Relaxed surfaces of Ag2CdSiS4 (Pmn21)

Miller indices refer to the conventional cell with roughly a = 7.6 Å, b = 6.9 Å, c = 6.5 Å. A slab's termination, or an adsorbate's site, needn't be the most stable one. Unless it was free, the lattice is the bulk crystal's, which may come from another functional.

A (010) slab (8 Ag, 4 Cd, 16 S and 4 Si atoms), relaxed in r2SCAN:
32
Lattice="6.6069 0 0 0 7.648 0 0 0 26.0636" pbc="T T F"
S 0.734 1.721 7.061
S 0.734 5.927 7.061
Ag 3.045 1.946 7.765
Ag 3.045 5.702 7.765
Si 0.152 0 8.187
S 4.609 0 8.21
Cd 0.269 3.824 8.45
S 4.291 3.824 8.834
S 0.922 0 10.191
Cd 3.486 0 10.498
S 1.338 3.824 10.767
Si 3.466 3.824 10.805
Ag 0.042 1.815 11.751
Ag 0.042 5.833 11.751
S 4.138 2.088 11.865
S 4.138 5.56 11.865
S 0.835 1.736 14.199
S 0.835 5.912 14.199
Ag 3.345 2.009 14.312
Ag 3.345 5.639 14.312
Si 0.162 0 15.259
S 4.641 0 15.297
Cd 0.183 3.824 15.565
S 4.225 3.824 15.872
S 0.988 0 17.23
Cd 3.572 0 17.613
S 1.306 3.824 17.853
Si 3.455 3.824 17.876
Ag 6.348 1.878 18.298
Ag 6.348 5.77 18.298
S 4.038 2.103 19.003
S 4.038 5.545 19.003

A (120) slab (16 Ag, 8 Cd, 32 S and 8 Si atoms), relaxed in r2SCAN:
64
Lattice="6.6069 0 0 0 16.8401 0 0 0 28.2493" pbc="T T F"
S 0.741 15.74 7.257
S 4.168 1.811 7.633
Ag 3.026 16.471 7.712
Cd 6.48 1.052 8.176
S 0.727 12.669 8.807
S 4.571 14.777 8.924
Si 0.117 14.687 9.013
S 1.29 2.733 9.372
Si 3.449 2.586 9.495
Ag 3.066 12.846 9.465
S 4.07 4.575 9.681
S 0.802 8.942 10.396
Ag 6.379 4.497 10.453
S 0.821 15.724 10.768
Ag 3.146 9.245 11.02
Cd 0.232 11.364 10.955
Cd 3.4 15.712 11.009
Ag 0.02 1.396 11.206
S 4.078 1.358 11.176
S 4.25 11.511 11.218
Ag 3.65 5.251 12.022
S 1.071 5.904 12.01
S 4.722 7.701 12.201
Si 0.24 7.884 12.155
Ag 0.041 14.652 12.939
S 1.32 12.422 12.994
Si 3.45 12.402 12.988
S 4.129 14.43 13.133
Ag 3.368 2.345 13.423
S 0.836 2.086 13.563
S 1.022 8.819 13.915
Cd 0.281 4.59 14.05
Cd 3.584 8.777 14.2
S 4.326 4.548 14.334
S 4.14 11.281 14.686
Ag 0.064 11.022 14.826
S 0.825 15.777 15.117
S 4.624 0.945 15.255
Si 0.147 0.965 15.261
Ag 3.344 15.555 15.311
S 1.418 5.666 16.048
Si 3.544 5.483 16.095
S 4.374 7.463 16.239
Ag 0.346 8.115 16.227
S 0.947 1.856 17.032
Ag 3.324 11.971 17.044
S 0.775 12.009 17.073
Ag 6.45 4.122 17.229
Cd 0.097 14.495 17.24
Cd 3.535 2.003 17.294
S 4.125 14.483 17.481
Ag 3.076 8.87 17.797
S 4.105 4.424 17.853
S 0.767 8.791 18.568
Ag 6.37 0.521 18.785
Si 0.145 10.78 18.754
S 4.593 10.634 18.877
Si 3.42 15.52 19.237
S 1.268 15.43 19.325
S 4.03 0.698 19.442
Cd 3.176 12.314 20.073
Ag 6.33 13.736 20.538
S 0.865 11.556 20.616
S 4.045 14.467 20.993

A (110) slab (8 Ag, 4 Cd, 16 S and 4 Si atoms), relaxed in r2SCAN with the first 12 atoms held:
32
Lattice="6.6069 0 0 0 10.3978 0 0 0 23.5889" pbc="T T F"
S 0.797 5.174 9.973
Ag 3.307 4.986 10.153
S 4.1 0.718 10.78
Ag 0.004 0.523 10.952
S 0.876 8.515 11.046
Cd 3.43 8.664 11.208
Cd 0.126 4.546 12.381
S 4.18 4.695 12.543
Ag 3.307 2.29 12.637
S 0.797 2.095 12.809
Ag 0.004 8.224 13.436
S 4.1 8.037 13.616
S 4.128 0.112 7.235
S 0.743 7.632 7.603
Ag 3.052 8.384 7.908
Cd 6.438 9.929 7.909
S 3.948 3.349 8.348
S 1.264 1.366 8.771
Si 3.428 1.385 8.811
Ag 6.305 3.268 8.819
S 4.582 7.148 9.544
Si 0.112 7.144 9.582
S 1.279 6.062 14.045
Si 3.415 6.066 14.007
Si 0.124 1.427 14.778
S 4.567 1.447 14.818
Ag 3.002 9.943 14.769
S 0.645 9.862 15.241
Cd 3.134 3.282 15.68
Ag 6.356 4.826 15.681
S 4.047 5.579 15.986
S 0.825 2.7 16.354

A (230) slab (24 Ag, 12 Cd, 48 S and 12 Si atoms), relaxed in r2SCAN with the first 46 atoms held:
96
Lattice="6.6069 0 0 0 26.9243 0 0 0 28.4144" pbc="T T F"
Ag 3.307 5.458 11.284
S 1.288 12.288 11.295
Si 3.417 12.27 11.265
S 4.1 14.303 11.268
S 0.797 18.83 11.333
Cd 0.126 21.319 11.385
S 4.18 21.434 11.573
S 0.876 8.749 12.84
Cd 3.43 8.864 13.027
S 4.1 11.353 13.079
S 0.797 15.88 13.145
Si 0.114 17.913 13.147
S 4.591 17.895 13.117
Ag 0.004 24.725 13.128
Ag 3.307 2.334 13.203
Ag 0.004 11.128 13.21
S 0.797 2.11 13.334
Ag 3.307 15.662 13.285
S 1.288 22.492 13.296
Si 3.417 22.473 13.266
S 4.1 24.506 13.269
Cd 0.126 4.598 13.386
S 4.18 4.713 13.574
S 0.876 18.953 14.841
Cd 3.43 19.068 15.028
Si 0.114 1.192 15.148
S 4.591 1.174 15.118
Ag 0.004 8.004 15.129
S 4.1 21.556 15.08
S 0.797 26.084 15.146
Ag 3.307 12.537 15.204
Ag 0.004 21.332 15.211
S 1.288 5.771 15.297
Si 3.417 5.752 15.267
S 4.1 7.785 15.27
S 0.797 12.313 15.335
Ag 3.307 25.865 15.286
Cd 0.126 14.801 15.387
S 4.18 14.916 15.575
S 0.876 2.232 16.842
Cd 3.43 2.347 17.029
S 4.1 4.835 17.081
S 0.797 9.363 17.147
Si 0.114 11.396 17.149
S 4.591 11.377 17.119
Ag 0.004 18.207 17.13
S 0.694 25.212 7.287
S 4.109 1.266 7.419
Ag 2.955 26.036 7.664
Cd 6.394 0.493 8.005
S 1.215 2.238 9.076
S 0.655 22.315 9.106
Si 0.067 24.35 9.144
S 4.524 24.481 9.052
Si 3.378 2.215 9.2
S 3.923 4.225 9.162
S 0.734 8.498 9.287
S 4.12 11.36 9.463
Ag 6.267 4.074 9.706
Ag 3.051 9.139 9.706
Ag 2.995 22.618 9.702
Cd 6.442 10.707 10.026
S 0.779 25.528 10.804
S 4.016 1.175 11.003
Cd 3.36 25.609 11.047
Ag 6.561 1.137 11.071
S 4.592 7.68 11.116
S 0.826 5.664 11.207
Si 0.118 7.671 11.156
Ag 6.439 14.196 11.651
Ag 3.108 19.215 11.703
Ag 6.412 4.451 16.712
Ag 3.136 9.469 16.764
S 4.129 18.001 17.208
S 1.289 15.985 17.298
Si 3.421 15.995 17.258
Ag 3.258 22.528 17.343
S 0.713 22.491 17.411
Cd 0.056 24.981 17.367
S 4.082 25.062 17.611
Cd 3.138 12.958 18.389
Ag 6.299 1.047 18.713
Ag 6.354 14.526 18.709
Ag 2.963 19.592 18.708
S 0.817 12.306 18.952
S 4.038 15.168 19.128
Si 0.075 21.45 19.215
S 3.958 1.351 19.309
S 0.62 19.441 19.253
S 4.518 21.428 19.338
Si 3.371 26.24 19.271
S 1.221 26.109 19.362
Cd 3.09 23.173 20.409
Ag 6.258 24.554 20.75
S 0.806 22.4 20.995
S 3.998 25.378 21.128
